Relaxed point defects in ZrSi (Pnma)

Each is one defect in a periodic cell, named by the atoms that it adds and removes. Nearby atoms may have rearranged, and its site needn't be the most stable one. Unless it was free, the lattice is the bulk crystal's, which may come from another functional.

One interstitial N atom (NSi24Zr24), relaxed in r2SCAN with the lattice free:
49
Lattice="-7.0675 -0.0164 5.3209 -14.1449 -0.0074 -0.0132 -0.006 -11.3377 0.0271" pbc="T T T"
Si -10.878 -8.459 0.628
Zr -12.911 -6.649 0.646
Zr -13.02 -10.421 0.674
Zr -5.83 -10.417 0.666
Si -3.856 -8.506 0.741
Zr -5.837 -6.623 0.654
Si -10.924 -4.74 0.724
Si -3.847 -4.75 0.719
Zr -5.837 -2.869 0.662
Zr -12.9 -2.839 0.658
Si -10.912 -0.925 0.717
Si -3.849 -0.987 0.767
N -11.342 -10.669 1.921
Si -14.48 -8.533 1.933
Si -7.346 -8.496 1.933
Si -14.448 -4.755 1.914
Si -7.385 -4.745 1.932
Si -14.49 -0.977 1.935
Si -7.339 -0.993 1.941
Zr -16.476 -10.412 2.003
Zr -16.442 -6.636 1.977
Zr -9.36 -6.642 1.991
Zr -16.445 -2.879 1.992
Zr -9.368 -2.847 1.987
Zr -9.268 -10.415 2.061
Zr -11.848 -8.683 3.259
Zr -4.786 -8.523 3.33
Zr -11.866 -4.762 3.315
Zr -4.798 -4.751 3.317
Zr -11.887 -0.914 3.324
Si -6.761 -10.415 3.392
Si -13.83 -6.664 3.37
Si -6.778 -6.629 3.394
Si -13.862 -2.873 3.379
Si -6.778 -2.872 3.401
Zr -4.782 -0.968 3.372
Si -13.989 -10.433 3.451
Si -17.361 -10.407 4.528
Zr -8.34 -8.524 4.647
Si -10.338 -6.666 4.567
Si -17.384 -6.613 4.564
Si -17.392 -2.897 4.585
Si -10.325 -2.866 4.583
Zr -8.337 -0.985 4.646
Si -10.282 -10.439 4.72
Zr -15.404 -8.516 4.684
Zr -15.39 -4.766 4.656
Zr -8.34 -4.759 4.658
Zr -15.44 -0.99 4.7

Ga in place of one Zr atom (GaSi24Zr23), relaxed in r2SCAN:
48
Lattice="7.0063 -3.7937 -5.3167 14.0126 -7.5873 0 -7.0063 -7.5873 0" pbc="T T T"
Ga 0.978 -10.427 -4.936
Zr 8.233 -14.225 -4.659
Si 10.215 -16.116 -4.577
Zr 15.263 -14.215 -4.641
Si 3.188 -12.288 -4.592
Si 10.222 -12.337 -4.576
Si 17.238 -12.32 -4.579
Zr 8.25 -10.431 -4.64
Zr 15.255 -10.429 -4.638
Si 3.194 -8.56 -4.59
Si 10.233 -8.539 -4.583
Zr 8.256 -6.643 -4.637
Si 6.711 -12.313 -3.403
Si 13.73 -12.326 -3.367
Si 13.71 -8.551 -3.399
Si -0.247 -8.549 -3.38
Si 6.724 -8.53 -3.37
Si 6.754 -4.722 -3.38
Zr 11.766 -14.23 -3.308
Zr 4.784 -10.426 -3.306
Zr 11.748 -10.441 -3.301
Zr 4.763 -6.625 -3.31
Zr 11.752 -6.636 -3.322
Zr 4.724 -2.832 -3.301
Zr 9.272 -16.1 -1.966
Si 7.268 -14.22 -2.041
Zr 2.273 -12.323 -1.991
Zr 9.278 -12.344 -1.967
Zr 2.277 -8.542 -1.993
Zr 9.292 -8.538 -1.981
Zr 2.284 -4.736 -1.983
Si 0.3 -10.431 -1.907
Si 7.32 -10.436 -1.92
Si 14.323 -10.426 -1.909
Si 0.315 -6.634 -1.921
Si 7.313 -6.643 -1.922
Zr 5.795 -12.342 -0.652
Si 3.826 -10.438 -0.725
Si 10.821 -10.43 -0.698
Zr -1.226 -8.533 -0.663
Si -3.179 -6.63 -0.729
Si 3.804 -6.65 -0.717
Si 10.807 -6.629 -0.714
Zr 5.772 -4.744 -0.667
Si 3.803 -2.833 -0.702
Zr 5.786 -8.542 -0.649
Zr 12.8 -8.511 -0.65
Zr -1.215 -4.734 -0.646

Ga in place of one Si atom (GaSi23Zr24), relaxed in r2SCAN:
48
Lattice="7.0063 -3.7937 -5.3167 14.0126 -7.5873 0 -7.0063 -7.5873 0" pbc="T T T"
Zr 15.25 -14.221 -4.653
Zr 1.244 -10.429 -4.67
Zr 8.242 -10.431 -4.652
Zr 15.25 -10.428 -4.655
Zr 8.245 -6.639 -4.653
Si 10.219 -16.12 -4.588
Zr 8.262 -14.221 -4.609
Si 3.21 -12.327 -4.593
Si 10.222 -12.324 -4.588
Si 17.221 -12.326 -4.589
Si 3.211 -8.529 -4.591
Si 10.217 -8.533 -4.59
Si 6.712 -12.325 -3.382
Si 13.724 -12.326 -3.383
Si -0.29 -8.535 -3.384
Si 6.715 -8.531 -3.384
Si 13.722 -8.533 -3.382
Si 6.718 -4.737 -3.385
Zr 11.748 -14.222 -3.322
Zr 4.736 -10.427 -3.322
Zr 11.747 -10.43 -3.32
Zr 4.739 -6.635 -3.322
Zr 11.748 -6.637 -3.323
Zr 4.72 -2.844 -3.333
Zr 9.282 -16.121 -1.992
Zr 2.301 -12.35 -1.999
Zr 9.28 -12.325 -1.994
Zr 2.301 -8.511 -1.998
Zr 9.28 -8.535 -1.995
Zr 2.276 -4.739 -1.992
Si 7.303 -14.224 -1.925
Ga 0.312 -10.43 -1.895
Si 7.304 -10.431 -1.93
Si 14.315 -10.43 -1.931
Si 0.299 -6.64 -1.932
Si 7.305 -6.634 -1.932
Zr 5.776 -12.324 -0.663
Si 3.795 -10.431 -0.729
Si 10.81 -10.429 -0.726
Zr -1.247 -8.51 -0.651
Zr 5.778 -8.537 -0.662
Zr 12.784 -8.536 -0.664
Si -3.206 -6.631 -0.728
Si 3.805 -6.639 -0.726
Si 10.815 -6.641 -0.728
Zr -1.228 -4.735 -0.664
Si 3.818 -2.843 -0.732
Zr 5.762 -4.762 -0.649
